Relaxed structures: Fm-3m Pd(100) on P4/nmm PaAs2(001)

2 cells of Pd(100) on 1 of PaAs2(001), with [010] along [100]; the film is strained by +2.6% and +2.6% in the plane and −4.1% along its normal. The learned potential PET-MAD placed the film on the substrate, for up to three pairs of terminations. DFT then relaxed up to 6 Å on each side of the interface, with the rest of the substrate held and the rest of the film rigid, and the same atoms of each slab alone.

The interface (8 As, 4 Pa and 12 Pd atoms), relaxed in r2SCAN+rVV10:
24
Lattice="3.9977 0 0 0 3.9977 0 0 0 38.4" pbc="T T F"
As 1.992 0.003 6.684
Pa 3.994 2.005 7.436
As 1.99 1.989 9.674
As 0.004 3.993 9.673
Pa 1.999 0 11.945
As 0 1.999 12.618
As 1.999 0 14.877
Pa 0 1.999 15.55
As 1.99 1.99 17.82
As 0.01 3.989 17.819
Pa 2.006 3.997 20.095
As 0.007 1.996 20.745
Pd 2.008 1.993 22.428
Pd 0.009 3.992 22.428
Pd 0.009 1.992 24.362
Pd 2.008 3.991 24.404
Pd 2.008 1.991 26.244
Pd 0.009 3.99 26.244
Pd 0.009 1.99 28.087
Pd 2.008 3.989 28.087
Pd 2.008 1.991 29.935
Pd 0.009 3.99 29.935
Pd 0.01 1.991 31.774
Pd 2.008 3.99 31.774

The slab of P4/nmm PaAs2(001) alone (8 As and 4 Pa atoms), relaxed in r2SCAN+rVV10:
12
Lattice="3.9977 0 0 0 3.9977 0 0 0 28" pbc="T T F"
As 1.992 0.003 6.94
Pa 3.994 2.005 7.692
As 1.99 1.989 9.93
As 0.004 3.993 9.929
Pa 1.999 0 12.201
As 0 1.999 12.875
As 1.999 0 15.134
Pa 0 1.999 15.807
As 2.001 2 18.083
As 3.994 3.996 18.084
Pa 2.001 3.995 20.319
As 0.002 1.995 21.091

The strained slab of Fm-3m Pd(100) alone (12 Pd atoms), relaxed in r2SCAN+rVV10:
12
Lattice="3.9977 0 0 0 3.9977 0 0 0 22.4" pbc="T T F"
Pd 2.012 1.985 6.601
Pd 0.014 3.983 6.601
Pd 0.013 1.984 8.452
Pd 2.012 3.983 8.452
Pd 2.012 1.984 10.287
Pd 0.013 3.983 10.287
Pd 0.013 1.984 12.126
Pd 2.012 3.983 12.126
Pd 2.012 1.985 13.975
Pd 0.014 3.984 13.975
Pd 0.014 1.984 15.813
Pd 2.013 3.983 15.813
